Relaxed structures: amorphous SiO2/HfO2 with an oxide layer of 50% Bi and 50% Ti

Each slab has the added oxide between SiO2 below and HfO2 above. Learned potentials melted, quenched and relaxed it. DFT then relaxed only its middle, for up to 12 steps.

A slab (Bi4Hf24O110Si24Ti4), relaxed in r2SCAN:
166
Lattice="10.5 0 0 0 10.5 0 0 0 29" pbc="T T F"
O 8.124 0.929 5.068
O 7.974 6.078 5.212
O 0.269 1.223 5.34
O 9.106 3.44 5.269
O 7.489 8.835 5.285
O 5.513 0.102 5.381
Si 9.298 1.867 5.706
Si 7.098 10.354 5.73
O 2.879 0.58 5.88
O 4.642 2.486 5.973
Si 8.251 4.642 5.99
O 5.643 7.14 6.005
Si 7.268 7.373 5.965
O 1.047 9.253 6.145
O 6.774 4.021 6.19
O 4.247 4.987 6.227
Si 1.318 0.357 6.26
Si 4.408 0.924 6.264
O 2.831 7.26 6.324
Si 4.265 6.544 6.647
Si 5.257 3.793 6.659
Si 1.547 7.996 7.051
O 7.22 0.104 7.342
O 9.171 1.807 7.326
O 0.276 7.023 7.333
O 9.016 5.047 7.38
O 8.074 7.434 7.399
O 1.049 0.831 7.797
O 4.71 0.629 7.854
Si 9.333 6.546 7.954
O 5.75 8.758 8.158
O 5.366 3.629 8.272
O 4.401 6.579 8.269
Si 6.03 10.327 8.395
Si 10.263 1.562 8.479
O 2.059 8.61 8.458
O 2.837 3.448 8.832
O 0.286 2.894 9.209
Si 5.041 7.704 9.23
O 9.399 0.729 9.536
Si 4.367 3.615 9.519
O 9.319 6.437 9.561
O 3.08 0.2 9.772
O 6.759 10.497 9.837
Si 2.545 9.189 9.858
Si 1.66 3.285 9.97
O 6.063 6.99 10.248
O 3.88 8.325 10.197
O 4.685 2.25 10.345
Si 8.245 0.137 10.496
Bi 8.802 4.669 10.609
O 4.559 4.844 10.567
O 1.243 4.601 10.802
Si 3.526 1.268 10.898
O 1.291 9.218 10.885
O 2.184 2.207 11.061
O 9.033 9.314 11.072
Si 5.673 5.818 11.326
O 7.01 4.967 11.587
O 7.997 1.144 11.722
Si 10.48 9.512 11.806
O 3.968 0.536 12.246
O 10.481 0.608 12.282
Si 0.96 4.993 12.371
O 9.799 5.153 12.443
O 1.682 6.385 12.631
O 5.126 6.455 12.69
Si 9.076 1.253 12.948
O 0.265 8.665 13.138
O 9.113 2.814 13.334
O 1.347 3.803 13.401
Bi 2.496 0.019 13.695
O 3.087 8.451 13.946
O 8.698 0.244 14.136
Ti 1.381 7.474 14.095
Ti 9.211 4.38 14.4
Ti 4.586 7.03 14.393
O 3.227 1.952 14.586
O 0.078 6.053 14.766
Bi 5.356 1.89 15.032
Ti 1.554 2.836 14.98
O 2.924 6.356 14.975
O 0.817 1.105 15.252
O 5.415 5.487 15.319
O 8.105 6.121 15.412
O 7.599 3.825 15.451
O 10.195 3.571 15.608
O 5.426 8.048 15.595
O 0.686 8.386 15.733
Hf 9.718 0.019 15.829
O 4.939 0.1 15.933
Si 6.853 5.19 15.992
O 2.216 3.829 16.261
Hf 9.774 6.906 16.355
O 8.693 8.738 16.526
O 8.728 1.465 16.582
Hf 2.744 5.639 16.742
O 5.147 3.002 16.767
Hf 5.288 9.173 17.257
Hf 9.075 3.264 17.447
O 1.112 6.456 17.534
O 6.838 5.161 17.634
O 9.536 5.287 17.708
O 3.638 7.246 17.902
Si 4.249 3.11 18.089
Bi 1.767 8.747 18.102
O 10.158 10.292 18.074
O 6.725 10.488 18.072
O 2.989 2.116 18.244
O 3.739 4.655 18.276
O 3.678 9.845 18.293
O 0.202 2.68 18.41
Hf 8.341 9.203 18.454
O 6.635 7.935 18.574
O 9.361 7.624 19.05
O 8.298 2.426 19.164
O 5.144 2.496 19.365
Hf 6.998 6.122 19.392
Hf 10.266 1.181 19.542
Hf 10.486 6.012 19.5
Hf 3.484 0.843 19.637
Hf 6.765 1.263 19.669
Hf 3.308 6.203 19.705
O 1.706 7.553 19.845
O 1.59 0.211 20.043
O 1.716 5.027 20.13
O 5.24 5.572 20.144
O 8.543 10.481 20.116
O 8.671 5.238 20.165
O 5.219 10.483 20.245
O 3.419 1.182 21.775
O 6.919 1.183 21.777
O 10.419 1.175 21.779
O 3.42 6.434 21.78
O 6.919 6.435 21.782
O 10.423 6.425 21.782
O 3.42 3.908 21.976
O 6.923 3.909 21.97
O 10.421 3.899 21.973
O 10.42 9.149 21.964
O 3.421 9.156 21.977
O 6.919 9.156 21.976
Hf 1.67 5.021 22.265
Hf 5.171 5.025 22.261
Hf 8.674 5.023 22.264
Hf 1.669 10.27 22.257
Hf 5.169 10.273 22.263
Hf 8.671 10.272 22.258
Hf 3.419 2.435 23.361
Hf 6.92 2.439 23.36
Hf 10.419 2.432 23.364
Hf 3.419 7.685 23.366
Hf 6.919 7.688 23.367
Hf 10.42 7.687 23.362
O 1.669 1.14 23.729
O 5.167 1.145 23.732
O 8.669 1.142 23.73
O 1.673 6.392 23.736
O 5.168 6.394 23.735
O 8.67 6.394 23.735
O 1.668 3.581 23.793
O 5.172 3.585 23.785
O 8.67 3.584 23.79
O 1.665 8.834 23.788
O 5.17 8.836 23.794
O 8.674 8.836 23.787

A slab (Bi4Hf24O110Si24Ti4), relaxed in r2SCAN:
166
Lattice="10.5 0 0 0 10.5 0 0 0 29" pbc="T T F"
O 4.651 5.591 5.126
O 7.371 4.934 5.154
O 6.246 7.569 5.341
O 1.428 1.684 5.402
O 9.384 2.866 5.396
O 2.756 3.813 5.362
Si 6.162 5.963 5.643
O 9.777 0.232 5.666
O 4.251 1.66 5.828
Si 3.29 5.213 5.945
Si 10.389 1.69 5.97
O 6.855 2.518 6.006
Si 8.045 3.649 5.983
O 2.093 6.323 5.957
O 6.211 10.37 5.967
Si 2.782 2.344 6.05
O 8.3 8.687 6.114
O 0.492 8.458 6.304
Si 6.706 8.83 6.287
Si 5.757 1.38 6.441
Si 9.676 9.382 6.55
Si 1.117 7.121 6.996
O 6.214 5.723 7.249
O 8.59 4.231 7.423
O 3.717 4.89 7.475
O 10.267 6.33 7.482
O 10.495 1.789 7.601
O 2.528 2.356 7.669
O 6.161 8.542 7.784
O 5.701 1.542 8.054
O 9.468 9.701 8.12
Si 9.78 4.975 8.248
O 0.676 4.146 8.286
Si 5.046 5.304 8.281
O 2.06 7.514 8.267
Si 1.121 2.605 8.443
O 5.404 3.992 9.133
O 4.956 6.606 9.228
Si 6.159 7.743 9.195
Si 5.9 2.474 9.366
O 7.63 7.085 9.389
O 1.088 9.754 9.537
Si 9.971 9.976 9.614
O 7.482 2.509 9.727
O 9.243 5.076 9.726
Si 1.912 8.348 9.682
O 1.306 2.235 9.976
O 9.436 0.861 10.236
O 3.31 8.772 10.332
Si 8.201 6.026 10.476
O 5.851 8.611 10.513
O 5.103 1.893 10.651
O 1.07 7.389 10.722
O 9.453 8.909 10.71
Si 8.306 1.798 10.921
O 6.973 5.31 11.192
Si 4.514 8.8 11.443
Si 10.209 7.761 11.559
O 9.135 6.583 11.67
O 7.226 0.993 11.837
O 9.169 2.9 11.77
Bi 3.347 5.261 11.783
Si 5.591 1.164 12.032
Bi 1.296 2.062 12.049
O 4.788 10.247 12.124
O 2.859 3.29 12.195
O 4.192 7.724 12.589
O 5.038 5.038 12.945
Ti 6.737 5.542 13
O 0.042 8.14 13.062
O 5.278 1.923 13.407
Si 9.248 3.439 13.351
O 0.3 4.06 13.375
O 2.272 5.917 13.52
O 6.968 7.254 13.543
O 8.067 4.461 13.694
O 1.027 10.36 13.955
O 9.275 2.098 14.184
Si 10.372 9.261 14.202
O 8.837 9.801 14.312
Si 1.256 4.976 14.445
Ti 3.949 7.091 14.53
Hf 7.019 8.768 14.834
O 3.347 0.576 15.181
Ti 4.967 1.332 15.155
O 6.634 0.272 15.264
O 0.162 5.843 15.26
O 2.201 4.089 15.377
O 4.555 5.643 15.368
O 5.185 8.296 15.497
O 2.795 7.668 15.685
O 0.219 8.699 15.689
Ti 1.622 0.049 15.793
Hf 8.643 1.094 15.782
O 0.209 0.977 16.275
O 4.694 2.67 16.271
O 7.731 2.702 16.406
O 7.97 8.105 16.416
Hf 9.855 7.032 16.584
Hf 3.727 4.418 16.69
Hf 3.963 8.311 17.335
O 2.343 9.646 17.275
O 8.733 5.545 17.639
O 8.421 0.166 17.663
O 5.295 10.029 17.744
O 3.739 6.267 17.824
Hf 7.656 3.787 17.999
O 5.699 4.465 17.954
O 2.119 4.405 18.109
O 0.375 7.029 18.225
Hf 7.16 9.102 18.245
O 2.381 1.432 18.462
O 5.743 7.642 18.484
O 9.623 2.735 18.612
Bi 5.199 1.2 19.243
O 2.753 8.121 19.156
O 8.552 8.095 19.186
Hf 2.02 10.114 19.235
Bi 1.219 2.936 19.348
Hf 5.402 5.893 19.332
Hf 2.084 6.228 19.262
O 7.242 2.39 19.362
Hf 8.831 1.09 19.455
Hf 9.131 6.301 19.527
O 0.148 0.054 19.922
O 7.338 5.285 19.91
O 7.093 10.357 19.917
O 3.697 5.198 20.102
O 0.325 5.276 20.054
O 3.791 10.327 20.1
O 1.975 1.198 21.661
O 5.47 1.196 21.655
O 8.979 1.199 21.653
O 1.976 6.446 21.657
O 5.473 6.447 21.657
O 8.976 6.45 21.655
O 5.471 3.925 21.846
O 8.972 3.927 21.848
O 1.976 9.173 21.849
O 8.975 9.179 21.849
O 1.974 3.924 21.851
O 5.472 9.175 21.853
Hf 0.223 5.044 22.141
Hf 3.722 5.045 22.142
Hf 7.222 5.044 22.14
Hf 0.227 10.295 22.142
Hf 3.723 10.293 22.146
Hf 7.223 10.293 22.14
Hf 1.973 2.46 23.243
Hf 5.471 2.459 23.236
Hf 8.973 2.458 23.236
Hf 1.974 7.709 23.24
Hf 5.473 7.708 23.241
Hf 8.974 7.711 23.237
O 0.223 1.169 23.612
O 3.724 1.17 23.615
O 7.224 1.169 23.606
O 0.224 6.421 23.609
O 3.723 6.419 23.613
O 7.225 6.42 23.609
O 0.221 3.61 23.666
O 3.723 3.611 23.668
O 7.22 3.609 23.662
O 0.224 8.862 23.667
O 3.722 8.861 23.673
O 7.224 8.86 23.666

A slab (Bi4Hf24O110Si24Ti4), relaxed in r2SCAN:
166
Lattice="10.5 0 0 0 10.5 0 0 0 29" pbc="T T F"
O 0.847 8.879 5.016
O 0.932 1.259 5.232
O 0.265 6.257 5.343
O 2.784 7.264 5.358
Si 1.23 7.497 5.786
O 1.045 3.868 5.937
Si 0.783 10.255 5.867
O 8.918 4.305 6.005
O 5.348 8.243 5.968
O 4.71 5.647 6.096
Si 10.377 4.962 6.25
Si 4.135 7.156 6.215
Si 1.398 2.364 6.361
O 9.794 10.191 6.463
O 8.168 1.87 6.587
O 2.973 2.084 6.662
O 4.761 0.127 6.753
O 6.418 3.913 6.783
O 2.071 10.156 6.886
Si 7.937 3.423 6.96
Si 5.804 9.42 7.037
O 7.31 9.97 6.968
Si 8.584 0.428 7.21
Si 3.33 0.616 7.292
Si 5.347 4.935 7.412
O 1.03 7.616 7.416
O 0.608 2.029 7.742
O 10.328 5.417 7.812
O 3.703 7.353 7.774
O 4.253 4.157 8.321
O 5.888 6.121 8.434
O 8.192 3.64 8.534
O 5.713 8.797 8.54
Si 0.256 6.779 8.581
O 9.165 0.664 8.732
Si 4.938 7.411 8.831
O 3.46 0.611 8.899
Si 10.473 1.557 9.162
O 9.437 7.516 9.215
O 1.185 6.307 9.814
Si 3.957 3.794 9.895
O 1.091 0.748 10.038
O 2.687 2.811 10.009
O 10.108 2.865 10.038
Si 8.762 3.748 10.025
Si 2.66 1.194 10.166
O 4.409 7.509 10.334
O 8.934 5.295 10.458
O 5.176 3.049 10.664
Si 8.933 6.91 10.655
O 3.587 5.097 10.786
O 7.724 3.059 11.043
Si 0.95 6.326 11.429
Si 3.709 6.553 11.412
O 7.597 7.439 11.352
O 3.388 0.693 11.505
Si 6.331 3.499 11.727
O 10.146 7.254 11.713
O 6.239 5.104 11.804
O 2.286 7.074 11.962
O 0.732 4.912 12.169
O 6.067 0.285 12.305
O 9.253 1.375 12.629
Si 4.496 0.326 12.658
Ti 6.668 6.615 12.726
O 4.629 6.778 12.751
Ti 7.708 0.984 13.18
O 6.36 2.807 13.195
O 3.896 9.377 13.194
O 8.39 9.753 13.809
Bi 10.469 10.016 13.84
O 4.267 1.352 13.901
Ti 1.097 4.59 13.947
Si 4.484 8.049 13.865
O 6.115 8.183 13.924
O 2.82 4.767 14.001
O 7.437 5.822 14.089
O 0.666 3.026 14.946
O 7.745 1.731 14.999
O 0.445 5.88 15.007
Hf 5.592 2.314 15.14
O 3.706 7.466 15.103
O 0.368 8.483 15.225
Bi 2.331 1.571 15.536
O 10.387 0.608 15.689
Bi 7.301 8.918 15.675
O 3.769 3.042 15.789
Hf 9.386 2.389 15.946
Bi 3.767 5.396 15.873
Si 10.383 7.123 15.884
Ti 7.478 5.559 15.972
O 8.742 7.138 15.973
O 5.9 4.319 16.055
O 8.743 4.3 16.099
O 5.648 0.654 16.255
O 6.184 7.138 16.417
O 0.409 6.856 17.419
O 2.002 1.658 17.634
O 9.691 1.962 17.895
O 7.097 2.362 17.987
O 7.302 5.556 18.024
O 7.041 9.256 18.032
O 4.558 9.184 18.13
O 4.615 2.307 18.246
O 4.566 5.732 18.195
O 1.657 9.162 18.216
Hf 5.783 0.543 18.302
O 9.837 9.141 18.266
Hf 0.55 0.423 18.419
Hf 5.827 7.518 18.406
Hf 5.88 3.961 18.47
Si 0.57 7.895 18.678
O 2.122 4.03 19.308
Hf 3.078 2.282 19.519
O 1.927 7.276 19.544
Hf 8.469 2.288 19.561
Hf 3.21 9.244 19.6
Hf 8.345 9.268 19.622
Hf 3.153 5.638 19.687
Hf 8.512 5.609 19.674
O 7.284 0.541 19.763
O 7.324 7.447 19.809
O 1.966 0.546 19.879
O 9.937 7.382 19.925
O 4.51 0.429 20.017
O 7.22 3.992 19.979
O 9.725 4.026 20.014
O 9.787 0.533 20.064
O 4.557 4.011 20.116
O 4.492 7.508 20.088
O 3.388 2.238 21.718
O 8.635 2.237 21.715
O 3.383 5.73 21.721
O 8.632 5.73 21.722
O 3.386 9.229 21.722
O 8.634 9.227 21.72
O 0.66 2.233 21.915
O 5.911 2.232 21.91
O 0.658 5.732 21.924
O 5.909 5.731 21.918
O 0.66 9.229 21.918
O 5.91 9.23 21.915
Hf 4.798 0.482 22.204
Hf 10.048 0.481 22.202
Hf 4.794 3.981 22.203
Hf 10.045 3.981 22.207
Hf 4.795 7.479 22.204
Hf 10.045 7.481 22.21
Hf 2.132 2.232 23.302
Hf 7.382 2.232 23.299
Hf 2.131 5.73 23.307
Hf 7.38 5.73 23.305
Hf 2.131 9.23 23.306
Hf 7.38 9.229 23.303
O 0.985 0.482 23.728
O 3.425 0.483 23.674
O 6.235 0.483 23.728
O 8.674 0.484 23.669
O 0.983 3.979 23.734
O 3.423 3.981 23.677
O 6.233 3.98 23.728
O 8.674 3.98 23.679
O 0.982 7.483 23.738
O 3.422 7.48 23.675
O 6.232 7.482 23.731
O 8.672 7.481 23.68
